Relaxed surfaces of CuZn2AlSe4 (I-4)

Miller indices refer to the conventional cell with roughly a = 5.6 Å, c = 11.2 Å. A slab's termination, or an adsorbate's site, needn't be the most stable one. Unless it was free, the lattice is the bulk crystal's, which may come from another functional.

A (101) slab (3 Al, 3 Cu, 12 Se and 6 Zn atoms), relaxed in r2SCAN+rVV10 with the first 10 atoms held:
24
Lattice="5.5929 0 0 -2.7964 6.2566 0 0 0 28.5155" pbc="T T F"
Cu 2.796 3.757 11.439
Se 1.438 1.882 12.073
Al 2.796 0.004 12.69
Se -1.392 4.396 13.277
Zn 0 2.507 13.941
Se 4.155 0.638 14.563
Zn 2.796 5.01 15.192
Se 1.392 3.111 15.85
Cu 2.796 1.257 16.442
Se -1.358 5.639 17.076
Se 1.538 4.485 7.033
Se 1.341 0.689 8.187
Al 2.394 2.785 8.248
Zn 0.047 5.121 8.759
Se -1.327 3.187 9.631
Zn -0.003 1.174 10.138
Se 1.36 5.598 10.869
Al -0.003 3.773 17.644
Se 4.274 1.837 18.29
Zn -2.629 6.246 19.064
Se 1.461 4.312 19.506
Zn 2.489 2.11 19.838
Cu -0.15 5.444 20.582
Se 1.151 0.721 21.179

A (102) slab (6 Al, 6 Cu, 24 Se and 12 Zn atoms), relaxed in r2SCAN+rVV10 with the first 16 atoms held:
48
Lattice="5.5929 0 0 0 15.8246 0 0 0 24.0868" pbc="T T F"
Se 1.405 0.025 11.026
Al 2.796 1.979 11.058
Se 1.438 3.957 11.067
Cu 2.796 5.936 11.058
Se 1.392 7.881 11.083
Zn 2.796 9.892 11.058
Se 1.358 11.879 11.058
Zn 2.796 13.848 11.058
Zn 0 0.003 13.037
Se 4.155 1.99 13.036
Zn 0 3.959 13.037
Se 4.201 5.961 13.004
Al 0 7.915 13.037
Se 4.235 9.893 13.045
Cu 0 11.871 13.037
Se 4.188 13.817 13.061
Se 1.307 15.821 6.743
Se 1.345 3.973 7.02
Se 1.385 7.855 6.956
Se 1.223 11.873 7.004
Zn 2.389 1.857 7.6
Cu 2.319 9.906 7.639
Zn 2.37 13.893 7.596
Al 2.408 5.938 7.742
Cu 0.257 15.778 8.878
Zn 0.087 8.026 9.003
Al 0.016 11.878 9.023
Se 4.228 1.862 9.135
Zn 5.57 3.89 9.068
Se 4.263 5.963 9.147
Se 4.195 9.928 9.056
Se 4.272 13.895 9.104
Se 1.473 11.854 14.938
Se 1.507 0.073 14.99
Se 1.417 3.893 15.029
Se 1.345 7.933 15.013
Al 2.781 13.843 15.026
Zn 2.806 5.998 15.078
Cu 3.026 2.036 15.197
Zn 2.93 9.825 15.158
Al 5.107 3.921 16.433
Zn 5.234 0.025 16.465
Cu 5.088 7.889 16.485
Zn 5.222 11.763 16.459
Se 4.071 13.847 17.033
Se 4.069 5.864 17.148
Se 4.102 9.865 17.237
Se 4.176 1.973 17.304

A (110) slab (3 Al, 3 Cu, 12 Se and 6 Zn atoms), relaxed in r2SCAN+rVV10 with the first 8 atoms held:
24
Lattice="6.8531 0 0 -2.2887 6.4596 0 0 0 24.0833" pbc="T T F"
Se 2.299 5.668 11.025
Cu 0 0 11.058
Se -0.01 2.4 11.09
Zn 2.282 3.23 11.058
Zn 3.427 0 13.035
Al -1.144 3.23 13.035
Se -1.17 5.629 13.011
Se 3.439 2.453 13.059
Se -0.046 2.495 6.862
Se 2.197 5.663 7.067
Zn 6.533 0.298 7.584
Cu 1.907 3.412 7.71
Zn -1.057 3.207 8.877
Al 1.14 6.435 8.996
Se 3.466 2.382 9.134
Se -1.121 5.651 9.14
Se 0.059 2.449 14.994
Zn 4.522 6.454 14.994
Se 2.254 5.547 15.084
Cu 2.477 2.953 15.208
Al 3.084 0.426 16.349
Zn 5.408 3.505 16.501
Se -1.182 5.829 17.127
Se 3.424 2.496 17.379

A (211) slab (5 Al, 5 Cu, 20 Se and 10 Zn atoms), relaxed in r2SCAN+rVV10 with the first 14 atoms held:
40
Lattice="6.8531 0 0 0.0065 10.4654 0 0 0 26.0067" pbc="T T F"
Se 4.567 9.752 11.015
Al 5.715 5.233 11.342
Se 3.446 5.962 11.614
Cu 4.571 1.496 11.952
Se 2.305 2.216 12.282
Zn 3.433 8.224 12.562
Se 1.126 8.984 12.898
Zn 2.289 4.486 13.173
Se 6.849 5.267 13.456
Al 1.144 0.749 13.783
Se 5.728 1.477 14.055
Cu 0.007 7.477 14.393
Se 4.594 8.197 14.723
Zn 5.715 3.739 15.003
Se 4.355 0.771 7.161
Se 3.13 7.655 7.672
Cu 6.381 0.28 7.946
Se 2.165 3.851 8.353
Zn 4.156 2.679 8.613
Zn 4.939 6.897 8.796
Al 3.482 9.746 8.803
Se 1.254 0.064 9.342
Cu 2.612 5.959 9.357
Se 0.11 6.672 9.856
Zn 1.249 2.475 10.077
Se 5.707 3.022 10.427
Zn 0.009 8.999 10.774
Se 3.416 4.538 15.329
Zn 4.58 10.424 15.676
Se 2.288 0.86 15.875
Al 3.489 6.76 16.354
Se 1.163 7.446 16.535
Zn 0.797 9.787 16.94
Cu 2.685 3.056 17.08
Se 0.106 3.678 17.141
Zn 6.381 5.961 17.593
Se 5.595 10.464 17.893
Al 5.189 2.352 18.107
Se 4.446 6.869 18.434
Se 3.368 2.874 19.288

A (103) slab (4 Al, 4 Cu, 16 Se and 8 Zn atoms), relaxed in r2SCAN+rVV10 with the first 12 atoms held:
32
Lattice="5.5929 0 0 -2.7964 10.0849 0 0 0 26.1761" pbc="T T F"
Zn 2.796 9.312 10.95
Se 4.155 1.175 11.339
Zn 0 3.106 11.726
Se -1.392 5.076 12.087
Al 0 6.985 12.502
Se -1.358 8.923 12.898
Cu 2.796 0.78 13.278
Se 1.392 2.683 13.683
Zn 2.796 4.659 14.054
Se 1.358 6.607 14.443
Zn 2.796 8.538 14.83
Se 4.201 0.423 15.191
Se 3.876 2 7.279
Se -1.551 5.825 7.819
Cu -0.148 0.565 7.952
Zn -0.461 3.798 8.317
Zn -0.322 7.326 9.04
Se -1.277 9.605 9.021
Al 2.816 1.54 9.366
Se 1.451 3.504 9.779
Cu 3.069 5.406 9.973
Se 1.463 7.253 10.582
Al 0.02 2.288 15.652
Se 4.316 4.32 15.954
Cu 0.171 6.227 16.572
Se -1.388 8.097 16.759
Zn 2.797 0.08 17.289
Zn 2.461 4.024 17.434
Se 1.27 1.974 17.633
Al 2.293 7.883 18.174
Se 1.387 5.774 18.585
Se 1.351 9.68 19.178

A (121) slab (10 Al, 10 Cu, 40 Se and 20 Zn atoms), relaxed in r2SCAN+rVV10 with the first 30 atoms held:
80
Lattice="10.4654 0 0 0.0085 13.7062 0 0 0 26.345" pbc="T T F"
Cu 4.488 4.568 11.076
Cu 4.492 11.421 11.076
Se 9.003 3.402 11.394
Se 9.007 10.255 11.394
Zn 8.226 5.71 11.686
Zn 8.23 12.563 11.686
Se 2.253 4.559 11.952
Se 2.258 11.412 11.952
Zn 1.494 -0.001 12.296
Zn 1.499 6.852 12.296
Se 5.946 5.724 12.591
Se 5.951 12.577 12.591
Al 5.233 1.141 12.906
Al 5.237 7.994 12.906
Se 9.715 0.017 13.248
Se 9.719 6.87 13.248
Cu 8.971 2.283 13.517
Cu 8.975 9.136 13.517
Se 3.021 1.117 13.835
Se 3.025 7.97 13.835
Zn 2.244 3.425 14.127
Zn 2.248 10.278 14.127
Se 6.737 2.274 14.393
Se 6.741 9.127 14.393
Zn 5.982 4.567 14.737
Zn 5.986 11.42 14.737
Se 10.43 3.439 15.032
Se 10.434 10.292 15.032
Al 9.72 5.709 15.347
Al 9.725 12.562 15.347
Se 3.723 8.851 6.844
Se 7.36 3.309 7.508
Se 7.438 10.233 7.555
Zn 2.854 10.756 7.735
Se 0.596 4.296 8.164
Se 0.603 11.231 8.233
Zn 2.662 5.198 8.357
Al 6.881 5.274 8.476
Al 6.718 12.094 8.571
Se 4.402 12.496 8.762
Se 4.69 5.93 9.081
Cu 0.255 6.428 9.096
Zn 3.873 8.343 9.103
Cu 0.021 13.258 9.155
Se 8.186 0.001 9.489
Se 8.343 6.841 9.46
Zn 7.52 2.365 9.709
Zn 7.536 9.225 9.705
Zn 3.764 0.818 9.783
Se 1.425 1.158 10.104
Se 1.571 8.035 10.166
Al 0.729 3.468 10.444
Al 0.723 10.317 10.404
Se 5.274 2.319 10.803
Se 5.334 9.199 10.835
Se 3.732 4.475 15.693
Se 3.721 11.413 15.7
Cu 2.903 0.077 16.045
Cu 3.09 6.909 16.056
Se 7.477 12.683 16.186
Se 7.518 5.716 16.264
Se 0.565 0.254 16.748
Zn 6.912 8.077 16.656
Zn 6.654 1.382 16.759
Se 0.785 6.85 16.866
Al 3.42 9.618 17.245
Zn 10.347 9.116 17.264
Zn 10.165 2.757 17.393
Cu 7.847 10.905 17.506
Se 4.462 0.821 17.667
Se 4.671 7.791 17.676
Zn 1.754 12.235 17.698
Al 3.723 3.029 17.882
Cu 6.755 4.237 18.016
Zn 2.668 5.498 18.137
Se 8.073 2.344 18.382
Se 8.285 8.943 18.446
Se 1.527 3.41 18.774
Se 1.716 10.182 18.752
Se 4.789 4.638 19.217

A (103) slab (8 Al, 8 Cu, 32 Se and 16 Zn atoms), relaxed in r2SCAN+rVV10 with the first 22 atoms held:
64
Lattice="10.4654 0 0 2.9889 10.779 0 0 0 26.5556" pbc="T T F"
Se 1.517 1.072 11.339
Se 3.011 6.461 11.339
Zn 4.488 4.56 11.726
Zn 5.982 9.949 11.726
Se 6.757 5.374 12.087
Se 8.252 10.764 12.087
Al 8.226 3.523 12.502
Al 9.72 8.912 12.502
Se 10.456 4.314 12.898
Se 11.95 9.704 12.898
Cu 1.499 2.486 13.278
Cu 2.993 7.876 13.278
Se 3.708 3.331 13.683
Se 5.203 8.721 13.683
Zn 5.237 1.45 14.054
Zn 6.731 6.839 14.054
Se 7.499 2.315 14.443
Se 8.993 7.704 14.443
Zn 8.975 0.413 14.83
Zn 10.47 5.803 14.83
Se 0.78 1.228 15.191
Se 2.274 6.617 15.191
Se 2.375 1.126 7.319
Se 3.69 6.326 7.39
Se 7.558 5.243 7.927
Se 9.012 10.695 7.871
Cu 3.564 10.765 7.976
Zn 5.267 4.861 8.315
Zn 6.752 10.212 8.333
Se 11.232 4.216 8.877
Zn 10.171 9.105 9.045
Zn 8.895 3.733 9.069
Se 12.604 9.432 9.074
Al 3.729 7.582 9.293
Al 2.195 2.367 9.355
Se 4.48 3.049 9.822
Se 5.967 8.445 9.809
Cu 5.896 1.05 9.969
Cu 7.4 6.442 9.97
Se 8.109 2.05 10.612
Se 9.609 7.421 10.63
Zn 9.737 0.237 10.945
Zn 11.266 5.556 10.873
Al 3.69 4.743 15.628
Al 5.228 10.164 15.57
Se 4.515 0.07 16.004
Se 6.008 5.439 15.98
Cu 7.444 3.472 16.575
Cu 8.943 8.897 16.559
Se 9.65 4.578 16.793
Se 11.17 9.964 16.804
Zn 0.862 2.736 17.183
Zn 2.222 7.947 17.262
Zn 4.68 1.953 17.436
Zn 6.375 7.203 17.496
Se 4.55 8.829 17.478
Se 3.055 3.669 17.664
Al 8.387 1.139 18.11
Al 9.994 6.456 18.213
Se 6.63 2.547 18.647
Cu 3.896 10.676 18.579
Se 8.242 7.937 18.665
Se 10.34 1.76 19.256
Se 11.958 6.901 19.255
